Relaxed structures from a DFT study of these cases:
- a layer of atomic H on the Ir(111) surface; 15.5 H atoms/nm²
- subsurface interstitial H under the Ir(111) surface
- inward diffusion of H at the Ir(111) surface
- outward diffusion of H at the Ir(111) surface
- the transition state for diffusion of H into the Ir(111) surface

They can include metastable forms, forms that only their symmetry keeps from distorting, and reference structures, such as a clean host or a free molecule. Many lattices were held, and may come from another functional. Learned potentials proposed many of the starting structures, and made any amorphous part.

A slab (9 H and 54 Ir atoms), relaxed in rev-vdW-DF2 with the first 18 atoms held:
63
Lattice="8.1915 0 0 -4.0958 7.0941 0 0 0 24.6" pbc="T T F"
Ir 1.365 0.788 5.5
Ir 4.096 0.788 5.5
Ir 6.826 0.788 5.5
Ir 0 3.153 5.5
Ir 2.731 3.153 5.5
Ir 5.461 3.153 5.5
Ir -1.365 5.518 5.5
Ir 1.365 5.518 5.5
Ir 4.096 5.518 5.5
Ir 0 0 7.73
Ir 2.731 0 7.73
Ir 5.461 0 7.73
Ir -1.365 2.365 7.73
Ir 1.365 2.365 7.73
Ir 4.096 2.365 7.73
Ir -2.73 4.729 7.73
Ir 0 4.729 7.73
Ir 2.73 4.729 7.73
Ir 0 1.576 9.942
Ir 2.73 1.576 9.942
Ir 5.461 1.576 9.92
Ir -1.365 3.941 9.942
Ir 1.365 3.941 9.92
Ir 4.096 3.941 9.942
Ir -2.731 6.306 9.92
Ir 0 6.306 9.942
Ir 2.73 6.306 9.942
Ir 1.365 0.781 12.165
Ir 4.101 0.791 12.165
Ir 6.821 0.79 12.165
Ir 5.461 3.146 12.165
Ir 0.005 3.155 12.165
Ir 2.725 3.155 12.165
Ir -1.371 5.519 12.165
Ir 1.365 5.511 12.165
Ir 4.101 5.52 12.165
Ir 2.75 0.011 14.38
Ir 8.17 0.012 14.381
Ir 1.365 2.341 14.38
Ir -1.346 2.376 14.38
Ir 4.075 2.376 14.38
Ir -0.021 4.741 14.381
Ir 2.75 4.74 14.38
Ir 5.46 4.706 14.38
Ir 1.365 7.07 14.38
Ir 5.46 1.573 16.489
Ir 1.365 3.938 16.489
Ir -2.731 6.303 16.489
Ir -0.001 1.573 16.702
Ir 2.73 1.573 16.702
Ir -1.366 3.938 16.701
Ir 4.095 3.938 16.703
Ir -0.001 6.303 16.702
Ir 2.73 6.303 16.703
H 3.398 0.383 17.852
H 7.521 0.386 17.853
H 1.364 1.592 17.852
H -0.697 2.749 17.852
H 3.425 2.749 17.853
H 5.461 3.955 17.852
H -0.671 5.114 17.852
H 3.399 5.113 17.853
H 1.363 6.321 17.853

A slab (9 H and 54 Ir atoms), relaxed in rev-vdW-DF2 with the first 18 atoms held:
63
Lattice="8.1915 0 0 -4.0958 7.0941 0 0 0 24.6" pbc="T T F"
Ir 1.365 0.788 5.5
Ir 4.096 0.788 5.5
Ir 6.826 0.788 5.5
Ir 0 3.153 5.5
Ir 2.731 3.153 5.5
Ir 5.461 3.153 5.5
Ir -1.365 5.518 5.5
Ir 1.365 5.518 5.5
Ir 4.096 5.518 5.5
Ir 0 0 7.73
Ir 2.731 0 7.73
Ir 5.461 0 7.73
Ir -1.365 2.365 7.73
Ir 1.365 2.365 7.73
Ir 4.096 2.365 7.73
Ir -2.73 4.729 7.73
Ir 0 4.729 7.73
Ir 2.73 4.729 7.73
Ir -0.002 1.578 9.948
Ir 2.733 1.578 9.934
Ir 5.463 1.575 9.928
Ir -1.364 3.94 9.929
Ir 1.365 3.942 9.933
Ir 4.094 3.942 9.942
Ir -2.73 6.305 9.932
Ir 0.003 6.305 9.943
Ir 2.729 6.308 9.931
Ir 1.372 0.788 12.161
Ir 4.095 0.785 12.162
Ir 6.831 0.79 12.17
Ir 2.739 3.148 12.166
Ir 0.007 3.159 12.17
Ir 5.463 3.153 12.161
Ir -1.363 5.525 12.156
Ir 1.374 5.519 12.174
Ir 4.104 5.517 12.162
Ir 2.732 0 14.394
Ir 8.186 0.006 14.385
Ir -1.359 2.36 14.378
Ir 1.358 2.362 14.386
Ir 4.095 2.371 14.388
Ir 0.011 4.743 14.39
Ir 2.73 4.728 14.403
Ir 5.45 4.724 14.373
Ir 1.355 7.08 14.4
Ir -1.379 3.948 16.539
Ir -2.751 6.267 16.543
Ir 2.723 1.599 16.564
Ir 5.461 1.574 16.562
Ir 1.35 3.89 16.62
Ir 2.767 6.333 16.622
Ir -0.046 1.595 16.66
Ir 4.055 3.967 16.681
Ir -0.073 6.268 16.731
H 1.307 0.84 17.602
H 4.171 0.751 17.642
H 5.416 3.19 17.613
H 1.385 5.548 17.582
H -0.434 1.8 18.202
H 1.332 3.615 18.2
H 3.754 4.119 18.243
H -0.526 5.944 18.235
H 2.998 6.485 18.202

A slab (9 H and 54 Ir atoms), relaxed in rev-vdW-DF2 with the first 18 atoms held:
63
Lattice="8.1915 0 0 -4.0958 7.0941 0 0 0 24.6" pbc="T T F"
Ir 1.365 0.788 5.5
Ir 4.096 0.788 5.5
Ir 6.826 0.788 5.5
Ir 0 3.153 5.5
Ir 2.731 3.153 5.5
Ir 5.461 3.153 5.5
Ir -1.365 5.518 5.5
Ir 1.365 5.518 5.5
Ir 4.096 5.518 5.5
Ir 0 0 7.73
Ir 2.731 0 7.73
Ir 5.461 0 7.73
Ir -1.365 2.365 7.73
Ir 1.365 2.365 7.73
Ir 4.096 2.365 7.73
Ir -2.73 4.729 7.73
Ir 0 4.729 7.73
Ir 2.73 4.729 7.73
Ir -0.001 1.575 9.936
Ir 2.73 1.575 9.94
Ir 5.463 1.575 9.934
Ir -1.365 3.938 9.936
Ir 1.366 3.941 9.938
Ir 4.096 3.94 9.938
Ir -2.733 6.308 9.933
Ir 0.003 6.307 9.932
Ir 2.73 6.308 9.933
Ir -1.363 5.517 12.144
Ir 1.376 0.782 12.165
Ir 4.097 0.784 12.169
Ir 6.828 0.783 12.172
Ir 0.003 3.152 12.167
Ir 2.733 3.15 12.168
Ir 5.462 3.155 12.166
Ir 1.36 5.512 12.16
Ir 4.102 5.511 12.16
Ir -0.003 0.004 14.388
Ir 2.733 0.014 14.4
Ir 5.466 0.009 14.399
Ir 1.369 2.364 14.399
Ir 4.087 2.369 14.408
Ir 6.826 2.355 14.387
Ir 0 4.73 14.379
Ir 2.732 4.734 14.395
Ir 5.454 4.733 14.385
Ir 0.003 1.636 16.631
Ir 2.691 1.61 16.648
Ir 5.483 1.62 16.633
Ir -1.384 3.939 16.552
Ir 1.368 3.957 16.588
Ir 4.095 3.96 16.592
Ir -2.732 6.302 16.567
Ir 0.008 6.294 16.573
Ir 2.691 6.283 16.638
H 8.152 0.02 17.575
H 4.104 0.82 17.581
H -1.359 5.514 17.634
H 2.458 1.784 18.223
H 5.726 1.862 18.2
H -0.035 1.959 18.201
H 1.344 4.003 18.191
H 4.086 3.971 18.198
H 2.377 6.195 18.208

A slab (9 H and 54 Ir atoms), relaxed in rev-vdW-DF2 with the first 18 atoms held:
63
Lattice="8.1915 0 0 -4.0958 7.0941 0 0 0 24.6" pbc="T T F"
Ir 1.365 0.788 5.5
Ir 4.096 0.788 5.5
Ir 6.826 0.788 5.5
Ir 0 3.153 5.5
Ir 2.731 3.153 5.5
Ir 5.461 3.153 5.5
Ir -1.365 5.518 5.5
Ir 1.365 5.518 5.5
Ir 4.096 5.518 5.5
Ir 0 0 7.73
Ir 2.731 0 7.73
Ir 5.461 0 7.73
Ir -1.365 2.365 7.73
Ir 1.365 2.365 7.73
Ir 4.096 2.365 7.73
Ir -2.73 4.729 7.73
Ir 0 4.729 7.73
Ir 2.73 4.729 7.73
Ir -0.001 1.574 9.949
Ir 2.731 1.573 9.938
Ir 5.462 1.574 9.933
Ir -1.367 3.941 9.933
Ir 1.365 3.943 9.934
Ir 4.096 3.942 9.941
Ir -2.732 6.306 9.926
Ir 0.001 6.308 9.937
Ir 2.731 6.307 9.93
Ir 1.368 0.791 12.166
Ir 4.094 0.786 12.175
Ir 6.82 0.784 12.176
Ir -0.003 3.154 12.158
Ir 2.728 3.15 12.158
Ir 5.463 3.155 12.163
Ir -1.36 5.518 12.155
Ir 1.361 5.515 12.161
Ir 4.097 5.512 12.163
Ir -0.003 0.008 14.386
Ir 2.741 0.003 14.404
Ir 1.368 2.357 14.386
Ir 4.096 2.354 14.404
Ir 6.826 2.35 14.387
Ir 0.002 4.736 14.385
Ir 2.738 4.732 14.378
Ir 5.455 4.732 14.375
Ir 1.355 7.092 14.426
Ir -1.388 3.934 16.537
Ir 1.387 3.943 16.526
Ir 0.01 1.646 16.642
Ir 2.694 1.618 16.626
Ir 5.497 1.621 16.631
Ir 4.1 3.945 16.593
Ir -2.729 6.286 16.555
Ir 2.726 6.26 16.635
Ir 0.041 6.255 16.754
H -0.007 0.088 17.578
H 4.076 0.824 17.58
H -1.403 5.627 17.666
H 2.462 1.783 18.206
H 5.732 1.779 18.211
H -0.005 2.028 18.202
H 4.109 3.933 18.198
H 2.578 6.08 18.222
H 0.406 6.066 18.297

A slab (9 H and 54 Ir atoms), relaxed in rev-vdW-DF2 with the first 18 atoms held:
63
Lattice="8.1915 0 0 -4.0958 7.0941 0 0 0 24.6" pbc="T T F"
Ir 1.365 0.788 5.5
Ir 4.096 0.788 5.5
Ir 6.826 0.788 5.5
Ir 0 3.153 5.5
Ir 2.731 3.153 5.5
Ir 5.461 3.153 5.5
Ir -1.365 5.518 5.5
Ir 1.365 5.518 5.5
Ir 4.096 5.518 5.5
Ir 0 0 7.73
Ir 2.731 0 7.73
Ir 5.461 0 7.73
Ir -1.365 2.365 7.73
Ir 1.365 2.365 7.73
Ir 4.096 2.365 7.73
Ir -2.73 4.729 7.73
Ir 0 4.729 7.73
Ir 2.73 4.729 7.73
Ir -0.001 1.573 9.937
Ir 2.73 1.574 9.945
Ir 5.463 1.575 9.933
Ir -1.366 3.939 9.935
Ir 1.365 3.941 9.933
Ir 4.097 3.943 9.938
Ir -2.734 6.308 9.928
Ir 0.001 6.307 9.937
Ir 2.731 6.308 9.934
Ir 1.371 0.784 12.173
Ir 4.097 0.786 12.176
Ir 6.827 0.782 12.17
Ir 2.731 3.15 12.162
Ir 0.002 3.153 12.158
Ir 5.46 3.151 12.165
Ir -1.364 5.514 12.152
Ir 1.356 5.512 12.156
Ir 4.096 5.507 12.168
Ir 2.729 0.014 14.393
Ir 5.469 0.005 14.398
Ir 1.372 2.359 14.379
Ir 4.09 2.371 14.409
Ir 6.823 2.353 14.378
Ir -0.002 4.733 14.37
Ir 2.735 4.733 14.385
Ir 5.445 4.731 14.382
Ir 4.081 7.09 14.4
Ir -1.361 3.941 16.549
Ir 1.335 3.942 16.538
Ir 0.016 1.642 16.633
Ir 2.69 1.61 16.645
Ir 5.487 1.614 16.624
Ir 4.136 3.93 16.649
Ir -2.721 6.308 16.562
Ir -0.001 6.286 16.575
Ir 2.68 6.323 16.719
H 0.013 0.001 17.595
H 4.083 0.82 17.574
H 2.851 4.741 17.613
H -1.331 5.507 17.642
H 2.459 1.832 18.216
H 5.74 1.822 18.194
H 0.004 1.98 18.202
H 4.422 3.795 18.221
H 2.26 6.529 18.249

A slab (9 H and 54 Ir atoms), relaxed in rev-vdW-DF2 with the first 18 atoms held:
63
Lattice="8.1915 0 0 -4.0958 7.0941 0 0 0 24.6" pbc="T T F"
Ir 1.365 0.788 5.5
Ir 4.096 0.788 5.5
Ir 6.826 0.788 5.5
Ir 0 3.153 5.5
Ir 2.731 3.153 5.5
Ir 5.461 3.153 5.5
Ir -1.365 5.518 5.5
Ir 1.365 5.518 5.5
Ir 4.096 5.518 5.5
Ir 0 0 7.73
Ir 2.731 0 7.73
Ir 5.461 0 7.73
Ir -1.365 2.365 7.73
Ir 1.365 2.365 7.73
Ir 4.096 2.365 7.73
Ir -2.73 4.729 7.73
Ir 0 4.729 7.73
Ir 2.73 4.729 7.73
Ir -0.001 1.573 9.934
Ir 2.73 1.574 9.938
Ir 5.462 1.576 9.932
Ir -1.366 3.939 9.937
Ir 1.366 3.941 9.934
Ir 4.097 3.942 9.941
Ir -2.734 6.306 9.928
Ir 0.002 6.307 9.942
Ir 2.733 6.306 9.937
Ir 1.373 0.793 12.166
Ir 4.095 0.788 12.166
Ir 6.83 0.791 12.168
Ir 0.002 3.161 12.155
Ir 2.733 3.151 12.167
Ir 5.463 3.152 12.171
Ir -1.367 5.514 12.158
Ir 1.366 5.513 12.163
Ir 4.098 5.508 12.169
Ir 2.725 0.01 14.379
Ir 5.468 0.01 14.378
Ir 8.184 0.003 14.387
Ir 1.369 2.356 14.389
Ir 4.091 2.37 14.417
Ir 6.819 2.353 14.394
Ir -0.002 4.731 14.369
Ir 2.743 4.724 14.394
Ir 5.446 4.72 14.394
Ir 1.329 3.949 16.542
Ir 0.007 6.309 16.549
Ir 2.712 1.532 16.643
Ir 5.45 1.532 16.626
Ir 0.001 1.628 16.649
Ir -1.335 3.935 16.572
Ir -2.728 6.314 16.554
Ir 2.671 6.281 16.633
Ir 4.085 4.002 16.723
H 8.123 0.06 17.582
H 2.786 3.078 17.616
H 5.437 3.089 17.596
H -1.323 5.494 17.624
H 2.723 1.176 18.209
H 5.371 1.205 18.195
H -0.017 1.987 18.214
H 2.357 6.116 18.199
H 4.117 4.428 18.264

A slab (9 H and 54 Ir atoms), relaxed in rev-vdW-DF2 with the first 18 atoms held:
63
Lattice="8.1915 0 0 -4.0958 7.0941 0 0 0 24.6" pbc="T T F"
Ir 1.365 0.788 5.5
Ir 4.096 0.788 5.5
Ir 6.826 0.788 5.5
Ir 0 3.153 5.5
Ir 2.731 3.153 5.5
Ir 5.461 3.153 5.5
Ir -1.365 5.518 5.5
Ir 1.365 5.518 5.5
Ir 4.096 5.518 5.5
Ir 0 0 7.73
Ir 2.731 0 7.73
Ir 5.461 0 7.73
Ir -1.365 2.365 7.73
Ir 1.365 2.365 7.73
Ir 4.096 2.365 7.73
Ir -2.73 4.729 7.73
Ir 0 4.729 7.73
Ir 2.73 4.729 7.73
Ir -0.002 1.572 9.939
Ir 2.728 1.573 9.937
Ir 5.462 1.575 9.927
Ir -1.365 3.938 9.947
Ir 1.365 3.94 9.935
Ir 4.097 3.943 9.936
Ir -2.733 6.306 9.927
Ir 0.002 6.307 9.939
Ir 2.731 6.309 9.938
Ir -1.362 5.516 12.148
Ir 1.371 0.789 12.171
Ir 4.097 0.782 12.169
Ir 6.828 0.783 12.178
Ir 0.005 3.151 12.168
Ir 2.728 3.152 12.16
Ir 5.464 3.153 12.163
Ir 1.355 5.508 12.159
Ir 4.095 5.511 12.168
Ir 4.097 2.366 14.335
Ir 2.733 0.013 14.387
Ir 5.462 0 14.403
Ir 8.184 0.005 14.39
Ir 1.374 2.354 14.398
Ir 6.824 2.355 14.397
Ir -0.006 4.725 14.403
Ir 2.731 4.734 14.386
Ir 5.458 4.73 14.374
H 3.978 2.381 16.201
Ir 1.398 3.933 16.547
Ir -2.738 6.307 16.54
Ir -1.415 3.949 16.587
Ir -0.024 6.298 16.598
Ir 5.527 1.573 16.699
Ir -0.017 1.671 16.657
Ir 4.095 4.086 16.707
Ir 2.656 6.275 16.662
Ir 2.579 1.522 16.848
H 8.098 0.046 17.569
H 4.047 0.741 17.673
H -0.748 5.147 17.774
H -0.046 1.999 18.225
H 2.34 6.143 18.229
H 5.718 1.82 18.269
H 4.096 4.041 18.306
H 2.411 1.807 18.406

A slab (9 H and 54 Ir atoms), relaxed in rev-vdW-DF2 with the first 18 atoms held:
63
Lattice="8.1915 0 0 -4.0958 7.0941 0 0 0 24.6" pbc="T T F"
Ir 1.365 0.788 5.5
Ir 4.096 0.788 5.5
Ir 6.826 0.788 5.5
Ir 0 3.153 5.5
Ir 2.731 3.153 5.5
Ir 5.461 3.153 5.5
Ir -1.365 5.518 5.5
Ir 1.365 5.518 5.5
Ir 4.096 5.518 5.5
Ir 0 0 7.73
Ir 2.731 0 7.73
Ir 5.461 0 7.73
Ir -1.365 2.365 7.73
Ir 1.365 2.365 7.73
Ir 4.096 2.365 7.73
Ir -2.73 4.729 7.73
Ir 0 4.729 7.73
Ir 2.73 4.729 7.73
Ir 0 1.574 9.939
Ir 2.73 1.575 9.946
Ir 5.464 1.576 9.936
Ir -1.367 3.94 9.939
Ir 1.363 3.94 9.934
Ir 4.098 3.942 9.938
Ir -2.733 6.309 9.929
Ir -0.001 6.307 9.932
Ir 2.732 6.309 9.935
Ir 1.376 0.789 12.166
Ir 4.091 0.788 12.162
Ir 6.826 0.788 12.171
Ir 2.73 3.15 12.15
Ir 0 3.157 12.169
Ir 5.462 3.155 12.172
Ir -1.36 5.517 12.157
Ir 1.356 5.516 12.152
Ir 4.099 5.507 12.165
Ir 0.042 0.034 14.379
Ir 2.727 0.011 14.423
Ir 5.402 0.047 14.377
Ir 1.364 2.363 14.401
Ir 4.098 2.372 14.426
Ir 6.818 2.358 14.401
Ir -0.006 4.731 14.392
Ir 2.731 4.666 14.356
Ir 5.457 4.734 14.395
H 2.728 6.312 15.111
Ir -1.379 3.944 16.569
Ir 1.37 3.98 16.555
Ir 4.094 3.97 16.62
Ir -2.747 6.308 16.594
Ir 0.038 6.277 16.614
Ir 0.006 1.648 16.664
Ir 2.692 1.629 16.656
Ir 5.49 1.615 16.661
Ir 2.689 6.263 16.993
H 4.072 0.829 17.595
H -1.364 5.498 17.645
H -4.068 7.082 17.732
H 5.744 1.803 18.231
H 2.439 1.855 18.224
H -0.019 2.01 18.227
H 4.102 3.961 18.223
H 2.371 6.108 18.539

A slab (9 H and 54 Ir atoms), relaxed in rev-vdW-DF2 with the first 18 atoms held:
63
Lattice="8.1915 0 0 -4.0958 7.0941 0 0 0 24.6" pbc="T T F"
Ir 1.365 0.788 5.5
Ir 4.096 0.788 5.5
Ir 6.826 0.788 5.5
Ir 0 3.153 5.5
Ir 2.731 3.153 5.5
Ir 5.461 3.153 5.5
Ir -1.365 5.518 5.5
Ir 1.365 5.518 5.5
Ir 4.096 5.518 5.5
Ir 0 0 7.73
Ir 2.731 0 7.73
Ir 5.461 0 7.73
Ir -1.365 2.365 7.73
Ir 1.365 2.365 7.73
Ir 4.096 2.365 7.73
Ir -2.73 4.729 7.73
Ir 0 4.729 7.73
Ir 2.73 4.729 7.73
Ir -0.001 1.573 9.938
Ir 2.731 1.574 9.939
Ir 5.463 1.575 9.935
Ir -1.368 3.938 9.935
Ir 1.365 3.941 9.935
Ir 4.098 3.941 9.938
Ir -2.732 6.307 9.924
Ir 0 6.309 9.931
Ir 2.733 6.31 9.935
Ir -1.319 5.49 12.138
Ir 1.373 0.834 12.157
Ir 4.102 0.79 12.176
Ir 6.818 0.789 12.181
Ir 5.46 3.146 12.172
Ir -0.001 3.151 12.171
Ir 2.733 3.151 12.169
Ir 1.359 5.517 12.164
Ir 4.056 5.489 12.154
H -2.702 6.295 13.108
Ir 2.755 0.032 14.446
Ir 5.461 0.009 14.416
Ir 8.154 0.022 14.438
Ir 1.367 2.363 14.407
Ir 4.085 2.368 14.423
Ir 6.82 2.357 14.4
Ir 0.001 4.727 14.4
Ir 2.729 4.734 14.402
Ir 5.447 4.699 14.427
Ir -1.378 3.936 16.579
Ir 1.37 3.955 16.561
Ir 4.08 3.953 16.62
Ir -2.735 6.301 16.595
Ir 0.011 6.28 16.604
Ir 0.003 1.646 16.662
Ir 2.689 1.621 16.673
Ir 5.484 1.616 16.66
Ir 2.685 6.271 16.672
H 8.158 0.013 17.605
H 4.102 0.826 17.604
H -1.361 5.51 17.663
H 2.448 1.838 18.244
H 5.735 1.838 18.227
H -0.016 2.003 18.228
H 4.074 3.96 18.226
H 2.35 6.131 18.238

A slab (9 H and 54 Ir atoms), relaxed in rev-vdW-DF2 with the first 18 atoms held:
63
Lattice="8.1915 0 0 -4.0958 7.0941 0 0 0 24.6" pbc="T T F"
Ir 1.365 0.788 5.5
Ir 4.096 0.788 5.5
Ir 6.826 0.788 5.5
Ir 0 3.153 5.5
Ir 2.731 3.153 5.5
Ir 5.461 3.153 5.5
Ir -1.365 5.518 5.5
Ir 1.365 5.518 5.5
Ir 4.096 5.518 5.5
Ir 0 0 7.73
Ir 2.731 0 7.73
Ir 5.461 0 7.73
Ir -1.365 2.365 7.73
Ir 1.365 2.365 7.73
Ir 4.096 2.365 7.73
Ir -2.73 4.729 7.73
Ir 0 4.729 7.73
Ir 2.73 4.729 7.73
Ir 0 1.574 9.931
Ir 2.728 1.576 9.934
Ir 5.462 1.578 9.934
Ir -1.369 3.942 9.939
Ir 1.364 3.939 9.926
Ir 4.099 3.944 9.941
Ir -2.734 6.305 9.93
Ir -0.002 6.306 9.932
Ir 2.731 6.307 9.934
Ir 4.026 0.826 12.149
Ir 1.358 5.428 12.132
Ir 1.375 0.784 12.186
Ir 6.899 0.827 12.152
Ir -0.005 3.155 12.176
Ir 2.735 3.153 12.176
Ir 5.46 3.157 12.179
Ir -1.366 5.514 12.163
Ir 4.1 5.508 12.176
H 1.367 7.082 12.782
Ir -0.002 0.005 14.418
Ir 2.725 0.014 14.424
Ir 1.37 2.36 14.408
Ir 4.094 2.37 14.436
Ir 6.821 2.363 14.416
Ir -0.008 4.73 14.405
Ir 2.737 4.74 14.407
Ir 5.449 4.734 14.399
Ir 5.47 0.022 14.552
Ir -1.386 3.946 16.586
Ir 1.368 3.957 16.553
Ir 4.082 3.96 16.629
Ir -2.739 6.304 16.595
Ir -0.015 6.272 16.627
Ir 0.003 1.647 16.661
Ir 2.688 1.622 16.674
Ir 5.48 1.641 16.692
Ir 2.698 6.266 16.706
H 8.146 0.034 17.621
H 4.085 0.821 17.616
H -1.371 5.499 17.697
H 2.447 1.836 18.245
H -0.012 1.999 18.227
H 4.081 3.972 18.233
H 5.725 1.875 18.263
H 2.371 6.116 18.271

A slab (9 H and 54 Ir atoms), relaxed in rev-vdW-DF2 with the first 18 atoms held:
63
Lattice="8.1915 0 0 -4.0958 7.0941 0 0 0 24.6" pbc="T T F"
Ir 1.365 0.788 5.5
Ir 4.096 0.788 5.5
Ir 6.826 0.788 5.5
Ir 0 3.153 5.5
Ir 2.731 3.153 5.5
Ir 5.461 3.153 5.5
Ir -1.365 5.518 5.5
Ir 1.365 5.518 5.5
Ir 4.096 5.518 5.5
Ir 0 0 7.73
Ir 2.731 0 7.73
Ir 5.461 0 7.73
Ir -1.365 2.365 7.73
Ir 1.365 2.365 7.73
Ir 4.096 2.365 7.73
Ir -2.73 4.729 7.73
Ir 0 4.729 7.73
Ir 2.73 4.729 7.73
Ir 0.001 1.573 9.941
Ir 2.728 1.574 9.944
Ir 5.463 1.568 9.93
Ir -1.357 3.945 9.932
Ir 1.365 3.941 9.939
Ir 4.088 3.948 9.934
Ir -2.733 6.31 9.932
Ir 0.001 6.308 9.936
Ir 2.731 6.308 9.938
Ir 5.462 3.152 12.08
Ir 1.376 0.786 12.177
Ir 4.095 0.782 12.177
Ir 6.827 0.779 12.18
Ir 0.004 3.153 12.171
Ir 2.727 3.152 12.17
Ir -1.358 5.518 12.159
Ir 1.358 5.512 12.167
Ir 4.093 5.513 12.173
H 5.454 3.163 13.848
Ir 2.732 0.014 14.42
Ir 5.463 0.009 14.418
Ir 8.181 0 14.409
Ir -1.29 2.304 14.443
Ir 1.368 2.359 14.406
Ir 0.001 4.732 14.394
Ir 2.732 4.735 14.399
Ir -2.738 4.831 14.44
Ir 4.011 2.317 14.464
Ir -1.382 3.94 16.586
Ir 1.365 3.96 16.557
Ir 4.087 3.959 16.623
Ir -2.739 6.331 16.614
Ir 0.011 6.281 16.602
Ir 0.014 1.645 16.7
Ir 2.68 1.62 16.72
Ir 5.483 1.622 16.665
Ir 2.679 6.269 16.671
H 8.114 0.024 17.625
H 4.101 0.813 17.616
H -1.353 5.506 17.662
H 5.734 1.851 18.233
H 4.075 3.968 18.227
H 2.351 6.123 18.236
H 2.446 1.827 18.291
H 0.019 1.989 18.265

A slab (9 H and 54 Ir atoms), relaxed in rev-vdW-DF2 with the first 18 atoms held:
63
Lattice="8.1915 0 0 -4.0958 7.0941 0 0 0 24.6" pbc="T T F"
Ir 1.365 0.788 5.5
Ir 4.096 0.788 5.5
Ir 6.826 0.788 5.5
Ir 0 3.153 5.5
Ir 2.731 3.153 5.5
Ir 5.461 3.153 5.5
Ir -1.365 5.518 5.5
Ir 1.365 5.518 5.5
Ir 4.096 5.518 5.5
Ir 0 0 7.73
Ir 2.731 0 7.73
Ir 5.461 0 7.73
Ir -1.365 2.365 7.73
Ir 1.365 2.365 7.73
Ir 4.096 2.365 7.73
Ir -2.73 4.729 7.73
Ir 0 4.729 7.73
Ir 2.73 4.729 7.73
Ir 0.001 1.572 9.938
Ir 2.73 1.574 9.94
Ir 5.462 1.574 9.934
Ir -1.366 3.94 9.937
Ir 1.366 3.94 9.934
Ir 4.096 3.941 9.938
Ir -2.733 6.309 9.928
Ir 0.001 6.309 9.933
Ir 2.731 6.307 9.929
Ir 1.324 5.494 12.142
Ir 1.383 0.792 12.178
Ir 4.093 0.789 12.177
Ir 6.828 0.828 12.155
Ir 2.732 3.145 12.166
Ir 0.002 3.154 12.171
Ir 5.461 3.154 12.176
Ir -1.361 5.518 12.16
Ir 4.132 5.49 12.151
H 2.724 6.34 13.201
Ir 0.026 0.025 14.438
Ir 2.731 0.013 14.411
Ir 5.434 0.03 14.449
Ir 1.368 2.361 14.397
Ir 4.097 2.369 14.424
Ir 6.822 2.361 14.41
Ir -0.008 4.728 14.399
Ir 2.738 4.7 14.42
Ir 5.456 4.73 14.401
Ir -1.383 3.94 16.585
Ir 1.365 3.951 16.553
Ir 4.091 3.956 16.621
Ir -2.73 6.3 16.589
Ir 0.002 6.28 16.606
Ir 0.004 1.648 16.663
Ir 2.688 1.62 16.671
Ir 5.484 1.621 16.664
Ir 2.685 6.27 16.675
H 8.143 0.01 17.6
H 4.085 0.823 17.603
H -1.34 5.502 17.678
H 2.446 1.829 18.241
H 5.732 1.844 18.233
H -0.012 1.997 18.231
H 4.095 3.962 18.226
H 2.352 6.131 18.239

A slab (9 H and 54 Ir atoms), relaxed in rev-vdW-DF2 with the first 18 atoms held:
63
Lattice="8.1915 0 0 -4.0958 7.0941 0 0 0 24.6" pbc="T T F"
Ir 1.365 0.788 5.5
Ir 4.096 0.788 5.5
Ir 6.826 0.788 5.5
Ir 0 3.153 5.5
Ir 2.731 3.153 5.5
Ir 5.461 3.153 5.5
Ir -1.365 5.518 5.5
Ir 1.365 5.518 5.5
Ir 4.096 5.518 5.5
Ir 0 0 7.73
Ir 2.731 0 7.73
Ir 5.461 0 7.73
Ir -1.365 2.365 7.73
Ir 1.365 2.365 7.73
Ir 4.096 2.365 7.73
Ir -2.73 4.729 7.73
Ir 0 4.729 7.73
Ir 2.73 4.729 7.73
Ir 0 1.573 9.937
Ir 2.729 1.575 9.938
Ir 5.463 1.574 9.938
Ir -1.366 3.939 9.943
Ir 1.365 3.943 9.933
Ir 4.097 3.942 9.941
Ir -2.732 6.307 9.927
Ir 0.001 6.307 9.932
Ir 2.732 6.309 9.934
Ir 1.374 0.786 12.172
Ir 4.094 0.785 12.171
Ir 6.826 0.785 12.176
Ir 0 3.151 12.164
Ir 2.729 3.15 12.162
Ir 5.461 3.156 12.165
Ir -1.361 5.517 12.155
Ir 1.359 5.514 12.152
Ir 4.097 5.51 12.169
Ir 2.745 0.007 14.386
Ir 5.464 0.01 14.406
Ir 1.373 2.375 14.368
Ir 4.096 2.365 14.4
Ir 6.816 2.352 14.387
Ir -0.002 4.729 14.382
Ir 2.736 4.734 14.382
Ir 5.452 4.723 14.376
Ir 4.08 7.093 14.386
H 1.391 0.813 16.03
Ir 1.365 3.958 16.536
Ir 5.48 1.615 16.632
Ir -1.365 3.941 16.551
Ir 4.079 3.954 16.592
Ir -2.743 6.224 16.625
Ir 0.014 6.28 16.589
Ir -0.044 1.672 16.719
Ir 2.683 6.268 16.655
Ir 2.761 1.669 16.767
H 8.1 0.018 17.61
H 4.067 0.767 17.64
H -1.347 5.528 17.668
H 5.719 1.831 18.204
H 4.087 3.972 18.197
H 2.361 6.128 18.221
H 2.493 1.885 18.326
H -0.006 1.988 18.288
